Relaxed surfaces of ZrTi7N8 (Fm-3m)

Miller indices refer to the conventional cell with roughly a = 8.6 Å. A slab's termination, or an adsorbate's site, needn't be the most stable one. Unless it was free, the lattice is the bulk crystal's, which may come from another functional.

A (100) slab with F added as an adsorbate (FN16Ti14Zr2), relaxed in r2SCAN with the first 16 atoms held:
33
Lattice="6.0591 0 0 0 6.0591 0 0 0 21.4789" pbc="T T F"
N 3.03 3.03 6.202
N 0 0 6.268
N 3.03 0 6.291
N 0 3.03 6.291
Ti 1.503 1.503 6.424
Ti 4.556 1.503 6.424
Ti 1.503 4.556 6.424
Ti 4.556 4.556 6.424
Ti 0 0 8.444
Ti 3.03 0 8.444
N 1.478 1.478 8.444
N 4.581 1.478 8.444
Ti 0 3.03 8.444
Zr 3.03 3.03 8.444
N 1.478 4.581 8.444
N 4.581 4.581 8.444
N 0 0 10.631
N 3.03 0 10.582
Ti 1.467 1.467 10.556
Ti 4.592 1.467 10.556
N 0 3.03 10.582
Ti 1.467 4.592 10.556
Ti 4.592 4.592 10.556
N 3.03 3.029 10.658
Ti 0.001 3.03 12.551
Ti 3.029 3.03 12.568
Ti 3.029 6.058 12.551
N 1.546 1.547 12.708
N 4.513 1.546 12.709
N 1.547 4.513 12.707
N 4.513 4.513 12.708
Zr 0 0 13.114
F 0 0 15.042

A (100) slab with F added as an adsorbate (FN16Ti14Zr2), relaxed in r2SCAN with the first 16 atoms held:
33
Lattice="6.0591 0 0 0 6.0591 0 0 0 21.4789" pbc="T T F"
N 1.552 1.552 6.212
N 4.507 1.552 6.212
N 1.552 4.507 6.212
N 4.507 4.507 6.212
Zr 0 0 6.282
Ti 3.03 0 6.405
Ti 0 3.03 6.405
Ti 3.03 3.03 6.38
N 3.03 3.03 8.34
N 0 0 8.444
N 3.03 0 8.392
Ti 1.515 1.515 8.392
Ti 4.544 1.515 8.392
N 0 3.03 8.392
Ti 1.515 4.544 8.392
Ti 4.544 4.544 8.392
Ti 0.02 0.02 10.529
Ti 3.005 0.021 10.5
Ti 0.02 3.005 10.5
Zr 3.014 3.014 10.522
N 1.477 1.477 10.585
N 4.584 1.476 10.557
N 1.476 4.584 10.557
N 4.582 4.582 10.569
Ti 4.556 4.556 12.546
Ti 4.573 1.497 12.56
N 6.056 3.045 12.641
Ti 1.497 4.573 12.56
N 3.045 6.057 12.641
N 3.053 3.053 12.74
N 6.049 6.049 12.683
Ti 1.522 1.523 12.873
F 1.493 1.494 14.673
